Relaxed structures: I4/mmm TiAl3(001) on I4/mmm ZrAl3(001)

10 cells of TiAl3(001) on 9 of ZrAl3(001), with [3-10] along [010]; the film is strained by −0.7% and −0.7% in the plane and +0.3% along its normal. The learned potential PET-MAD placed the film on the substrate, for up to three pairs of terminations. DFT then relaxed up to 6 Å on each side of the interface, with the rest of the substrate held and the rest of the film rigid, and the same atoms of each slab alone.

The interface (198 Al, 30 Ti and 36 Zr atoms), relaxed in r2SCAN+rVV10:
264
Lattice="11.9819 0 0 0 11.9819 0 0 0 40.96" pbc="T T F"
Al 1.994 1.998 6.611
Al 5.988 1.998 6.611
Al 9.982 1.998 6.611
Al 1.994 5.992 6.611
Al 5.988 5.992 6.611
Al 9.982 5.992 6.611
Al 1.994 9.986 6.611
Al 5.988 9.986 6.611
Al 9.982 9.986 6.611
Zr 3.993 3.992 6.783
Zr 7.986 3.992 6.783
Zr 11.98 3.992 6.783
Zr 3.993 7.986 6.783
Zr 7.986 7.986 6.783
Zr 11.98 7.986 6.783
Zr 3.993 11.98 6.783
Zr 7.986 11.98 6.783
Zr 11.98 11.98 6.783
Al 1.998 0.001 8.738
Al 5.992 0.001 8.738
Al 9.986 0.001 8.738
Al 0 1.996 8.738
Al 3.994 1.996 8.738
Al 7.988 1.996 8.738
Al 1.998 3.995 8.738
Al 5.992 3.995 8.738
Al 9.986 3.995 8.738
Al 0 5.99 8.738
Al 3.994 5.99 8.738
Al 7.988 5.99 8.738
Al 1.998 7.989 8.738
Al 5.992 7.989 8.738
Al 9.986 7.989 8.738
Al 0 9.984 8.738
Al 3.994 9.984 8.738
Al 7.988 9.984 8.738
Zr 0.004 3.992 10.754
Zr 3.998 3.992 10.754
Zr 7.992 3.992 10.754
Zr 0.004 7.986 10.754
Zr 3.998 7.986 10.754
Zr 7.992 7.986 10.754
Zr 0.004 11.98 10.754
Zr 3.998 11.98 10.754
Zr 7.992 11.98 10.754
Al 2 1.995 10.923
Al 5.994 1.995 10.923
Al 9.988 1.995 10.923
Al 2 5.989 10.923
Al 5.994 5.989 10.923
Al 9.988 5.989 10.923
Al 2 9.983 10.923
Al 5.994 9.983 10.923
Al 9.988 9.983 10.923
Al 1.997 0 13.013
Al 5.991 0 13.013
Al 9.985 0 13.013
Al 0 1.997 13.013
Al 3.994 1.997 13.013
Al 7.988 1.997 13.013
Al 1.997 3.994 13.013
Al 5.991 3.994 13.013
Al 9.985 3.994 13.013
Al 0 5.991 13.013
Al 3.994 5.991 13.013
Al 7.988 5.991 13.013
Al 1.997 7.988 13.013
Al 5.991 7.988 13.013
Al 9.985 7.988 13.013
Al 0 9.985 13.013
Al 3.994 9.985 13.013
Al 7.988 9.985 13.013
Al 0 0 15.155
Al 3.994 0 15.155
Al 7.988 0 15.155
Al 0 3.994 15.155
Al 3.994 3.994 15.155
Al 7.988 3.994 15.155
Al 0 7.988 15.155
Al 3.994 7.988 15.155
Al 7.988 7.988 15.155
Zr 1.997 1.997 15.267
Zr 5.991 1.997 15.267
Zr 9.985 1.997 15.267
Zr 1.997 5.991 15.267
Zr 5.991 5.991 15.267
Zr 9.985 5.991 15.267
Zr 1.997 9.985 15.267
Zr 5.991 9.985 15.267
Zr 9.985 9.985 15.267
Al 5.99 0.027 17.291
Al 9.971 0.009 17.35
Al 3.994 1.997 17.304
Al 8.01 2.015 17.318
Al 11.96 1.979 17.318
Al 1.998 3.967 17.291
Al 5.982 4.005 17.278
Al 9.999 3.984 17.35
Al 3.962 5.998 17.297
Al 8.024 6.001 17.319
Al 11.969 5.995 17.306
Al 1.997 8.012 17.3
Al 5.991 7.963 17.3
Al 4.026 9.977 17.297
Al 8.001 9.981 17.306
Al 11.946 9.974 17.318
Al 2.006 11.971 17.278
Al 9.985 7.988 17.367
Al 7.917 0.077 19.305
Zr 2.026 1.867 19.332
Zr 5.962 2.125 19.332
Al 0.072 3.917 19.305
Al 8.014 4.04 19.32
Zr 5.924 5.948 19.293
Zr 1.94 6.01 19.289
Zr 2.064 10.027 19.293
Zr 6.049 9.967 19.288
Al 11.956 11.934 19.32
Al 4.116 -0.001 19.506
Al 3.872 3.993 19.506
Zr 10.119 5.985 19.509
Al 7.964 7.871 19.504
Al 3.995 7.988 19.523
Al 0.023 8.103 19.504
Zr 9.851 9.989 19.508
Zr 9.986 1.997 19.56
Al 6.255 0.417 21.628
Al 0.185 1.284 21.648
Al 3.994 1.996 21.609
Al 7.804 2.705 21.647
Al 1.733 3.573 21.628
Al 5.565 4.284 21.64
Al 8.245 5.613 21.593
Al 9.984 7.987 21.613
Al 11.726 10.359 21.592
Al 2.425 11.688 21.641
Al 10.792 4.038 21.678
Al 3.295 5.858 21.699
Al 0.415 6.391 21.669
Al 5.937 7.294 21.674
Al 2.052 8.677 21.672
Al 7.572 9.581 21.669
Al 4.695 10.114 21.699
Al 9.178 11.935 21.678
Ti 10.504 6.144 23.617
Ti 9.465 9.828 23.618
Al 8.126 7.433 23.715
Al 11.843 8.538 23.715
Ti 4.493 0.139 23.764
Ti 8.203 1.312 23.834
Al 2.169 1.486 23.756
Al 5.819 2.504 23.756
Ti 11.766 2.678 23.833
Ti 3.494 3.85 23.764
Ti 6.999 4.945 23.837
Ti 0.989 11.026 23.836
Al 10.647 0.249 23.901
Al 9.322 3.741 23.901
Al 1.016 4.974 23.906
Al 4.664 6.239 23.944
Ti 2.207 7.307 23.865
Ti 5.78 8.664 23.866
Al 3.324 9.732 23.944
Al 6.971 10.997 23.906
Al 3.994 1.994 25.911
Al 5.21 4.376 25.944
Al 11.18 4.394 25.941
Al 8.776 5.595 25.912
Al 0.385 6.793 25.943
Al 9.985 7.986 25.877
Al 7.603 9.178 25.943
Al 11.193 10.376 25.912
Al 2.778 11.595 25.943
Al 8.789 11.577 25.941
Al 0.413 0.823 25.96
Al 6.372 0.788 25.959
Al 9.985 1.994 25.972
Al 1.615 3.201 25.959
Al 7.575 3.166 25.96
Al 2.807 5.586 25.97
Al 6.417 6.805 25.968
Al 3.994 7.986 25.987
Al 1.57 9.166 25.968
Al 5.18 10.385 25.97
Al 10.579 6.191 28.049
Al 9.39 9.78 28.05
Al 4.591 0.199 28.068
Ti 10.582 0.195 28.088
Ti 2.197 1.396 28.089
Al 8.187 1.396 28.084
Ti 5.791 2.593 28.089
Al 11.782 2.593 28.084
Al 3.397 3.79 28.068
Ti 9.388 3.794 28.088
Ti 0.992 4.99 28.083
Al 6.993 4.99 28.074
Ti 4.593 6.186 28.098
Al 2.19 7.386 28.086
Ti 8.195 7.389 28.069
Al 5.798 8.585 28.087
Ti 11.775 8.582 28.069
Ti 3.395 9.785 28.098
Al 0.995 10.981 28.074
Ti 6.995 10.98 28.083
Al 0.399 0.796 30.22
Al 6.39 0.797 30.222
Al 3.994 1.994 30.22
Al 9.984 1.995 30.222
Al 1.597 3.193 30.222
Al 7.588 3.192 30.22
Al 5.191 4.391 30.222
Al 11.183 4.391 30.22
Al 2.796 5.589 30.22
Al 8.786 5.589 30.222
Al 0.399 6.788 30.222
Al 6.39 6.787 30.22
Al 3.993 7.986 30.222
Al 9.985 7.985 30.22
Al 1.597 9.183 30.22
Al 7.588 9.184 30.222
Al 5.192 10.381 30.22
Al 11.182 10.382 30.222
Al 2.795 11.58 30.222
Al 8.787 11.58 30.22
Al 10.584 0.198 32.316
Al 2.196 1.397 32.316
Al 5.791 2.595 32.316
Al 9.386 3.793 32.316
Al 0.998 4.991 32.316
Al 4.593 6.189 32.316
Al 8.187 7.388 32.316
Al 11.782 8.586 32.316
Al 3.395 9.784 32.316
Al 6.989 10.982 32.316
Ti 4.595 0.198 32.372
Ti 8.19 1.396 32.372
Ti 11.784 2.594 32.372
Ti 3.397 3.792 32.372
Ti 6.991 4.99 32.372
Ti 10.586 6.189 32.372
Ti 2.199 7.387 32.372
Ti 5.793 8.585 32.372
Ti 9.388 9.783 32.372
Ti 1 10.981 32.372
Al 0.398 0.799 34.425
Al 6.388 0.8 34.424
Al 3.993 1.997 34.425
Al 9.983 1.998 34.424
Al 1.595 3.197 34.424
Al 7.587 3.196 34.425
Al 5.19 4.395 34.424
Al 11.182 4.394 34.425
Al 2.794 5.592 34.425
Al 8.785 5.593 34.424
Al 0.397 6.791 34.424
Al 6.389 6.79 34.425
Al 3.992 7.989 34.424
Al 9.984 7.988 34.425
Al 1.596 9.187 34.425
Al 7.586 9.188 34.424
Al 5.191 10.385 34.425
Al 11.181 10.386 34.424
Al 2.794 11.584 34.424
Al 8.785 11.583 34.425

The strained slab of I4/mmm TiAl3(001) alone (90 Al and 30 Ti atoms), relaxed in r2SCAN+rVV10:
120
Lattice="11.9819 0 0 0 11.9819 0 0 0 24" pbc="T T F"
Al 10.586 0.193 6.643
Al 2.192 1.393 6.643
Al 5.793 2.588 6.643
Al 9.381 3.789 6.642
Al 1.001 4.985 6.643
Al 4.589 6.186 6.643
Al 8.19 7.381 6.643
Al 11.778 8.582 6.643
Al 3.397 9.778 6.642
Al 6.985 10.978 6.643
Ti 4.588 0.195 6.735
Ti 8.19 1.389 6.735
Ti 11.777 2.593 6.734
Ti 3.397 3.786 6.735
Ti 6.984 4.988 6.735
Ti 10.587 6.181 6.734
Ti 2.192 7.385 6.735
Ti 5.793 8.579 6.735
Ti 9.381 9.782 6.734
Ti 1.001 10.975 6.735
Al 0.398 0.793 8.828
Al 6.389 0.793 8.827
Al 3.993 1.991 8.831
Al 9.984 1.991 8.827
Al 1.596 3.189 8.827
Al 7.587 3.189 8.828
Al 5.191 4.387 8.827
Al 11.182 4.387 8.832
Al 2.795 5.585 8.829
Al 8.785 5.585 8.827
Al 0.398 6.783 8.827
Al 6.389 6.784 8.831
Al 3.993 7.982 8.827
Al 9.984 7.982 8.828
Al 1.596 9.18 8.831
Al 7.587 9.18 8.827
Al 5.191 10.378 8.828
Al 11.182 10.378 8.827
Al 2.794 11.576 8.827
Al 8.785 11.576 8.831
Al 4.591 0.193 10.956
Ti 10.583 0.193 11.007
Ti 2.195 1.392 11.007
Al 8.186 1.392 10.956
Ti 5.79 2.59 11.007
Al 11.781 2.59 10.956
Al 3.394 3.788 10.956
Ti 9.384 3.788 11.007
Ti 0.997 4.986 11.007
Al 6.988 4.986 10.956
Ti 4.592 6.185 11.007
Al 10.583 6.185 10.956
Al 2.195 7.382 10.956
Ti 8.186 7.383 11.007
Al 5.79 8.581 10.956
Ti 11.781 8.581 11.007
Ti 3.394 9.779 11.007
Al 9.384 9.779 10.956
Al 0.997 10.977 10.956
Ti 6.988 10.977 11.007
Al 0.398 0.792 13.135
Al 6.388 0.793 13.136
Al 3.993 1.99 13.135
Al 9.983 1.991 13.136
Al 1.596 3.189 13.136
Al 7.587 3.189 13.135
Al 5.19 4.387 13.136
Al 11.182 4.387 13.135
Al 2.794 5.585 13.135
Al 8.785 5.586 13.136
Al 0.397 6.784 13.136
Al 6.389 6.783 13.135
Al 3.992 7.982 13.136
Al 9.984 7.981 13.135
Al 1.596 9.18 13.135
Al 7.586 9.18 13.136
Al 5.191 10.378 13.135
Al 11.181 10.378 13.136
Al 2.794 11.577 13.136
Al 8.785 11.576 13.135
Al 10.583 0.195 15.23
Al 2.195 1.393 15.23
Al 5.79 2.591 15.23
Al 9.384 3.789 15.23
Al 0.997 4.987 15.23
Al 4.592 6.186 15.23
Al 8.186 7.384 15.23
Al 11.781 8.582 15.23
Al 3.393 9.78 15.23
Al 6.988 10.978 15.23
Ti 4.594 0.194 15.286
Ti 8.188 1.392 15.286
Ti 11.783 2.59 15.286
Ti 3.396 3.788 15.286
Ti 6.99 4.987 15.286
Ti 10.585 6.185 15.286
Ti 2.197 7.383 15.286
Ti 5.792 8.581 15.286
Ti 9.387 9.779 15.286
Ti 0.999 10.978 15.286
Al 0.397 0.796 17.339
Al 6.387 0.796 17.339
Al 3.991 1.994 17.339
Al 9.982 1.995 17.339
Al 1.594 3.193 17.339
Al 7.586 3.192 17.339
Al 5.189 4.391 17.339
Al 11.181 4.39 17.339
Al 2.793 5.588 17.339
Al 8.783 5.589 17.339
Al 0.396 6.787 17.339
Al 6.388 6.787 17.339
Al 3.991 7.986 17.339
Al 9.982 7.985 17.339
Al 1.595 9.183 17.339
Al 7.585 9.184 17.339
Al 5.19 10.381 17.339
Al 11.18 10.382 17.339
Al 2.792 11.58 17.339
Al 8.784 11.579 17.339

The interface (198 Al, 30 Ti and 36 Zr atoms), relaxed in r2SCAN+rVV10:
264
Lattice="11.9819 0 0 0 11.9819 0 0 0 40.96" pbc="T T F"
Al 1.994 -0.001 6.556
Al 5.988 -0.001 6.556
Al 9.982 -0.001 6.556
Al 3.988 1.996 6.555
Al 7.982 1.996 6.555
Al 11.976 1.996 6.555
Al 1.994 3.993 6.556
Al 5.988 3.993 6.556
Al 9.982 3.993 6.556
Al 3.988 5.99 6.555
Al 7.982 5.99 6.555
Al 11.976 5.99 6.555
Al 1.994 7.987 6.556
Al 5.988 7.987 6.556
Al 9.982 7.987 6.556
Al 3.988 9.984 6.555
Al 7.982 9.984 6.555
Al 11.976 9.984 6.555
Al 3.989 0 8.66
Al 7.983 0 8.66
Al 11.977 0 8.66
Al 3.989 3.994 8.66
Al 7.983 3.994 8.66
Al 11.977 3.994 8.66
Al 3.989 7.988 8.66
Al 7.983 7.988 8.66
Al 11.977 7.988 8.66
Zr 1.993 1.996 8.755
Zr 5.987 1.996 8.755
Zr 9.981 1.996 8.755
Zr 1.993 5.99 8.755
Zr 5.987 5.99 8.755
Zr 9.981 5.99 8.755
Zr 1.993 9.984 8.755
Zr 5.987 9.984 8.755
Zr 9.981 9.984 8.755
Al 1.994 0 10.789
Al 5.988 0 10.789
Al 9.981 0 10.789
Al 3.991 1.997 10.79
Al 7.985 1.997 10.79
Al 11.978 1.997 10.79
Al 1.994 3.994 10.789
Al 5.988 3.994 10.789
Al 9.981 3.994 10.789
Al 3.991 5.99 10.79
Al 7.985 5.99 10.79
Al 11.978 5.99 10.79
Al 1.994 7.988 10.789
Al 5.988 7.988 10.789
Al 9.981 7.988 10.789
Al 3.991 9.985 10.79
Al 7.985 9.985 10.79
Al 11.978 9.985 10.79
Zr 1.997 1.997 12.808
Zr 5.991 1.997 12.808
Zr 9.985 1.997 12.808
Zr 1.997 5.991 12.808
Zr 5.991 5.991 12.808
Zr 9.985 5.991 12.808
Zr 1.997 9.985 12.808
Zr 5.991 9.985 12.808
Zr 9.985 9.985 12.808
Al 0 0 12.92
Al 3.994 0 12.92
Al 7.988 0 12.92
Al 0 3.994 12.92
Al 3.994 3.994 12.92
Al 7.988 3.994 12.92
Al 0 7.988 12.92
Al 3.994 7.988 12.92
Al 7.988 7.988 12.92
Al 1.997 0 15.061
Al 5.991 0 15.061
Al 9.985 0 15.061
Al 0 1.997 15.061
Al 3.994 1.997 15.061
Al 7.988 1.997 15.061
Al 1.997 3.994 15.061
Al 5.991 3.994 15.061
Al 9.985 3.994 15.061
Al 0 5.991 15.061
Al 3.994 5.991 15.061
Al 7.988 5.991 15.061
Al 1.997 7.988 15.061
Al 5.991 7.988 15.061
Al 9.985 7.988 15.061
Al 0 9.985 15.061
Al 3.994 9.985 15.061
Al 7.988 9.985 15.061
Al 1.989 1.995 17.182
Al 5.992 1.991 17.175
Al 9.985 2.001 17.174
Al 2.005 5.992 17.182
Al 5.991 5.987 17.175
Al 9.984 5.997 17.175
Al 1.997 9.985 17.166
Al 5.991 9.989 17.183
Al 9.985 9.981 17.183
Zr 7.991 0.004 17.291
Zr 11.975 0.004 17.307
Zr 3.997 3.99 17.315
Zr 7.988 3.994 17.321
Zr 11.979 3.998 17.315
Zr 0.012 7.997 17.302
Zr 4 7.983 17.308
Zr 7.985 7.984 17.291
Zr 3.982 11.973 17.302
Al 6.01 0.019 19.337
Al 9.99 0.008 19.338
Al 3.983 1.964 19.3
Al 1.997 3.994 19.339
Al 5.988 3.959 19.349
Al 9.987 4.028 19.349
Al 0.011 6.023 19.301
Al 5.986 7.98 19.339
Al 9.966 7.968 19.336
Al 0.03 9.961 19.338
Al 3.964 10.009 19.338
Al 7.988 9.985 19.333
Al 8.017 1.984 19.36
Al 11.952 2.019 19.364
Al 4.023 5.968 19.364
Al 7.958 6.003 19.36
Al 2.037 7.992 19.354
Al 1.957 11.978 19.353
Al 9.989 9.908 21.246
Al 5.987 10.062 21.247
Zr 3.939 0.042 21.375
Al 6.082 1.901 21.445
Zr 3.986 3.761 21.354
Zr 7.987 3.993 21.366
Zr 0.009 4.226 21.354
Al 9.893 6.085 21.444
Zr 0.053 7.945 21.375
Zr 4.073 8.058 21.394
Zr 11.903 11.912 21.393
Al 1.804 1.956 21.463
Al 10.068 2.112 21.531
Al 5.908 5.878 21.527
Al 2.19 6.032 21.465
Zr 7.896 8.014 21.463
Zr 8.081 11.955 21.463
Al 1.996 9.984 21.661
Al 6.069 3.554 23.646
Al 9.902 4.428 23.646
Ti 8.449 2.162 23.796
Ti 7.521 5.82 23.796
Ti 2.487 8.075 23.812
Ti 6.249 9.432 23.837
Al 0.167 9.486 23.788
Al 3.823 10.478 23.786
Ti 9.722 10.53 23.837
Ti 1.502 11.889 23.813
Ti 5.095 0.989 23.867
Al 2.83 2.271 23.852
Ti 0.297 3.134 23.867
Ti 3.691 4.846 23.869
Al 1.159 5.711 23.852
Ti 10.876 6.994 23.866
Al 10.917 0.875 23.961
Al 5.053 7.106 23.962
Al 8.574 8.203 24.171
Al 7.397 11.76 24.17
Al 7.985 3.991 25.947
Al 3.213 0.41 25.974
Al 9.206 0.397 26.04
Al 0.803 1.575 26.014
Al 6.762 1.648 26.007
Al 4.404 2.831 26.006
Al 10.367 2.793 25.97
Al 1.994 3.991 26
Al 5.604 5.188 25.971
Al 11.566 5.151 26.006
Al 9.209 6.332 26.007
Al 3.185 6.406 26.014
Al 0.776 7.572 25.974
Al 6.764 7.585 26.04
Al 4.38 8.806 26.009
Al 10.413 8.795 26.026
Al 1.994 9.982 25.951
Al 5.558 11.168 26.025
Al 11.591 11.158 26.009
Al 7.985 9.982 26.078
Al 4.984 1.001 28.12
Ti 2.589 2.193 28.14
Al 8.582 2.205 28.117
Al 0.195 3.387 28.121
Ti 6.188 3.394 28.137
Al 3.793 4.594 28.122
Ti 9.782 4.587 28.137
Ti 1.4 5.788 28.14
Al 7.389 5.776 28.117
Al 10.986 6.98 28.12
Al 2.593 8.183 28.115
Ti 0.203 9.382 28.144
Ti 3.785 10.581 28.143
Al 1.395 11.78 28.115
Ti 10.973 0.996 28.151
Ti 4.997 6.986 28.151
Ti 8.584 8.179 28.16
Al 6.18 9.387 28.157
Al 9.79 10.576 28.157
Ti 7.386 11.784 28.16
Al 3.192 0.396 30.283
Al 9.183 0.396 30.281
Al 0.796 1.594 30.281
Al 6.786 1.594 30.283
Al 4.391 2.792 30.281
Al 10.381 2.793 30.283
Al 1.993 3.991 30.283
Al 7.985 3.99 30.281
Al 5.588 5.189 30.283
Al 11.58 5.188 30.281
Al 3.192 6.387 30.281
Al 9.183 6.387 30.283
Al 0.795 7.585 30.283
Al 6.787 7.585 30.281
Al 4.39 8.784 30.283
Al 10.381 8.783 30.281
Al 1.994 9.981 30.281
Al 7.984 9.982 30.283
Al 5.589 11.179 30.281
Al 11.579 11.18 30.283
Ti 4.992 0.995 32.433
Al 10.98 0.996 32.377
Al 2.593 2.195 32.377
Ti 8.586 2.194 32.433
Ti 0.199 3.392 32.433
Al 6.188 3.393 32.377
Ti 3.793 4.59 32.433
Al 9.782 4.591 32.377
Al 1.395 5.789 32.377
Ti 7.388 5.788 32.433
Al 4.99 6.987 32.377
Ti 10.983 6.986 32.433
Ti 2.595 8.185 32.433
Al 8.584 8.185 32.377
Al 0.197 9.384 32.377
Ti 6.19 9.383 32.433
Al 3.791 10.582 32.377
Ti 9.784 10.581 32.433
Ti 1.397 11.779 32.433
Al 7.386 11.78 32.377
Al 3.19 0.4 34.485
Al 9.182 0.399 34.486
Al 0.795 1.597 34.486
Al 6.785 1.598 34.485
Al 4.389 2.795 34.486
Al 10.38 2.796 34.485
Al 1.992 3.994 34.485
Al 7.984 3.994 34.486
Al 5.587 5.193 34.485
Al 11.579 5.192 34.486
Al 3.191 6.39 34.486
Al 9.181 6.391 34.485
Al 0.794 7.589 34.485
Al 6.786 7.588 34.486
Al 4.389 8.787 34.485
Al 10.38 8.786 34.486
Al 1.993 9.985 34.486
Al 7.983 9.985 34.485
Al 5.588 11.183 34.486
Al 11.578 11.184 34.485

The interface (198 Al, 30 Ti and 36 Zr atoms), relaxed in r2SCAN+rVV10:
264
Lattice="11.9819 0 0 0 11.9819 0 0 0 40.96" pbc="T T F"
Al 1.994 -0.001 6.536
Al 5.988 -0.001 6.536
Al 9.982 -0.001 6.536
Al 3.988 1.996 6.534
Al 7.982 1.996 6.534
Al 11.976 1.996 6.534
Al 1.994 3.993 6.536
Al 5.988 3.993 6.536
Al 9.982 3.993 6.536
Al 3.988 5.99 6.534
Al 7.982 5.99 6.534
Al 11.976 5.99 6.534
Al 1.994 7.987 6.536
Al 5.988 7.987 6.536
Al 9.982 7.987 6.536
Al 3.988 9.984 6.534
Al 7.982 9.984 6.534
Al 11.976 9.984 6.534
Al 3.989 0 8.639
Al 7.983 0 8.639
Al 11.977 0 8.639
Al 3.989 3.994 8.639
Al 7.983 3.994 8.639
Al 11.977 3.994 8.639
Al 3.989 7.988 8.639
Al 7.983 7.988 8.639
Al 11.977 7.988 8.639
Zr 1.993 1.996 8.735
Zr 5.987 1.996 8.735
Zr 9.981 1.996 8.735
Zr 1.993 5.99 8.735
Zr 5.987 5.99 8.735
Zr 9.981 5.99 8.735
Zr 1.993 9.984 8.735
Zr 5.987 9.984 8.735
Zr 9.981 9.984 8.735
Al 1.994 0 10.769
Al 5.988 0 10.769
Al 9.981 0 10.769
Al 3.991 1.997 10.77
Al 7.985 1.997 10.77
Al 11.978 1.997 10.77
Al 1.994 3.994 10.769
Al 5.988 3.994 10.769
Al 9.981 3.994 10.769
Al 3.991 5.99 10.77
Al 7.985 5.99 10.77
Al 11.978 5.99 10.77
Al 1.994 7.988 10.769
Al 5.988 7.988 10.769
Al 9.981 7.988 10.769
Al 3.991 9.985 10.77
Al 7.985 9.985 10.77
Al 11.978 9.985 10.77
Zr 1.997 1.997 12.787
Zr 5.991 1.997 12.787
Zr 9.985 1.997 12.787
Zr 1.997 5.991 12.787
Zr 5.991 5.991 12.787
Zr 9.985 5.991 12.787
Zr 1.997 9.985 12.787
Zr 5.991 9.985 12.787
Zr 9.985 9.985 12.787
Al 0 0 12.899
Al 3.994 0 12.899
Al 7.988 0 12.899
Al 0 3.994 12.899
Al 3.994 3.994 12.899
Al 7.988 3.994 12.899
Al 0 7.988 12.899
Al 3.994 7.988 12.899
Al 7.988 7.988 12.899
Al 1.997 0 15.041
Al 5.991 0 15.041
Al 9.985 0 15.041
Al 0 1.997 15.041
Al 3.994 1.997 15.041
Al 7.988 1.997 15.041
Al 1.997 3.994 15.041
Al 5.991 3.994 15.041
Al 9.985 3.994 15.041
Al 0 5.991 15.041
Al 3.994 5.991 15.041
Al 7.988 5.991 15.041
Al 1.997 7.988 15.041
Al 5.991 7.988 15.041
Al 9.985 7.988 15.041
Al 0 9.985 15.041
Al 3.994 9.985 15.041
Al 7.988 9.985 15.041
Al 5.997 5.984 17.136
Al 9.977 5.998 17.139
Al 1.991 1.986 17.156
Al 5.998 1.989 17.174
Al 9.989 1.987 17.168
Al 1.996 5.991 17.154
Al 1.999 9.995 17.158
Al 5.986 9.995 17.165
Al 9.978 9.992 17.179
Zr 3.986 0.004 17.306
Zr 7.988 -0.001 17.293
Zr 3.996 3.975 17.276
Zr 7.997 3.985 17.29
Zr 11.975 3.987 17.274
Zr 3.999 7.995 17.275
Zr 7.978 7.996 17.289
Zr 11.977 8.006 17.279
Zr 0.004 11.977 17.308
Al 3.985 1.994 19.323
Al 8.023 1.985 19.333
Al 1.969 3.938 19.277
Al 6.022 3.99 19.315
Al 10.006 4.01 19.299
Al 4.051 5.949 19.26
Al 7.982 5.991 19.325
Al 11.934 6.032 19.261
Al 2.023 8.042 19.278
Al 5.966 7.981 19.294
Al 9.953 7.981 19.321
Al 0.004 9.98 19.333
Al 7.958 9.995 19.334
Al 1.989 0.001 19.399
Al 5.981 0.018 19.362
Al 0.004 1.976 19.363
Al 3.979 10.013 19.358
Al 9.995 11.961 19.364
Al 2.014 5.984 21.014
Al 6.074 2.082 21.304
Zr 3.955 3.942 21.32
Zr 11.956 4.162 21.332
Zr 4.02 7.852 21.323
Zr 0.066 8.011 21.34
Al 9.903 9.871 21.308
Al 5.886 10.027 21.349
Al 10.087 1.976 21.36
Zr 8.15 4.02 21.378
Zr 7.8 7.961 21.376
Zr 3.956 0.188 21.512
Al 5.993 5.835 21.523
Al 9.96 6.152 21.523
Zr 0.007 11.789 21.521
Zr 8 11.98 21.458
Al 1.811 2.042 21.554
Al 2.161 9.947 21.571
Al 1.93 5.957 23.648
Al 1.964 0.003 23.69
Al 6.579 3.666 23.746
Al 10.283 4.535 23.737
Al 7.96 5.984 23.681
Al 5.677 1.089 23.759
Al 11.435 1.394 23.779
Al 8.844 2.324 23.751
Al 3.332 2.465 23.757
Al 5.617 7.406 23.752
Al 9.293 8.317 23.774
Al 0.574 9.529 23.755
Al 7.029 9.631 23.764
Al 4.441 10.546 23.754
Al 10.203 10.887 23.755
Al 0.831 3.607 23.916
Al 4.382 5.017 23.866
Al 11.484 6.956 23.872
Al 3.057 8.32 23.892
Al 7.939 11.97 24.174
Ti 3.762 0.57 25.743
Ti 0.14 11.393 25.745
Ti 1.325 7.741 25.845
Al 2.534 10.158 25.843
Al 1.369 1.8 25.864
Ti 7.269 1.809 25.927
Ti 10.897 2.95 25.882
Al 4.935 3.023 25.925
Ti 2.571 4.221 25.854
Al 8.493 4.173 25.877
Ti 6.135 5.446 25.852
Ti 9.749 6.519 25.855
Al 7.39 7.789 25.888
Al 10.948 8.945 25.928
Ti 4.984 9.007 25.876
Ti 8.61 10.154 25.931
Al 9.723 0.607 26.006
Al 0.147 5.33 25.966
Al 3.75 6.629 25.968
Al 6.155 11.354 26.004
Al 5.529 1.194 28.022
Al 11.544 1.19 28.009
Al 3.143 2.385 28.003
Al 9.124 2.39 28.028
Al 0.759 3.568 28.024
Al 6.726 3.597 28.017
Al 4.343 4.794 28.017
Al 10.329 4.769 28.01
Al 1.949 5.981 28.02
Al 7.941 5.98 27.998
Al 5.551 7.192 28.01
Al 11.538 7.168 28.016
Al 3.14 8.395 28.02
Al 9.155 8.366 28.02
Al 0.757 9.576 28
Al 6.756 9.57 28.03
Al 4.336 10.77 28.006
Al 10.351 10.768 28.024
Al 1.951 11.97 27.982
Al 7.939 11.972 28.057
Ti 9.738 0.589 30.141
Ti 1.351 1.787 30.141
Ti 4.945 2.985 30.141
Ti 8.54 4.183 30.141
Ti 0.152 5.381 30.141
Ti 3.747 6.58 30.141
Ti 7.342 7.778 30.141
Ti 10.936 8.976 30.141
Ti 2.549 10.174 30.141
Ti 6.144 11.372 30.141
Al 3.745 0.589 30.204
Al 7.34 1.787 30.204
Al 10.935 2.986 30.204
Al 2.547 4.184 30.204
Al 6.142 5.382 30.204
Al 9.736 6.58 30.204
Al 1.349 7.778 30.204
Al 4.944 8.977 30.204
Al 8.538 10.175 30.204
Al 0.151 11.373 30.204
Al 5.545 1.19 32.346
Al 11.532 1.19 32.346
Al 3.145 2.388 32.346
Al 9.139 2.389 32.346
Al 0.752 3.587 32.346
Al 6.739 3.586 32.346
Al 4.346 4.785 32.346
Al 10.334 4.784 32.346
Al 1.946 5.982 32.346
Al 7.941 5.983 32.346
Al 5.541 7.181 32.346
Al 11.536 7.181 32.346
Al 3.148 8.38 32.346
Al 9.136 8.379 32.346
Al 0.748 9.577 32.346
Al 6.743 9.578 32.346
Al 4.343 10.775 32.346
Al 10.337 10.776 32.346
Al 1.95 11.974 32.346
Al 7.937 11.973 32.346
Ti 3.748 0.59 34.401
Ti 7.343 1.789 34.401
Ti 10.937 2.987 34.401
Ti 2.55 4.185 34.401
Ti 6.144 5.383 34.401
Ti 9.739 6.581 34.401
Ti 1.352 7.78 34.401
Ti 4.946 8.978 34.401
Ti 8.541 10.176 34.401
Ti 0.153 11.374 34.401
Al 9.738 0.591 34.502
Al 1.351 1.789 34.502
Al 4.946 2.988 34.502
Al 8.54 4.186 34.502
Al 0.153 5.384 34.502
Al 3.747 6.582 34.502
Al 7.342 7.78 34.502
Al 10.937 8.978 34.502
Al 2.549 10.177 34.502
Al 6.144 11.375 34.502
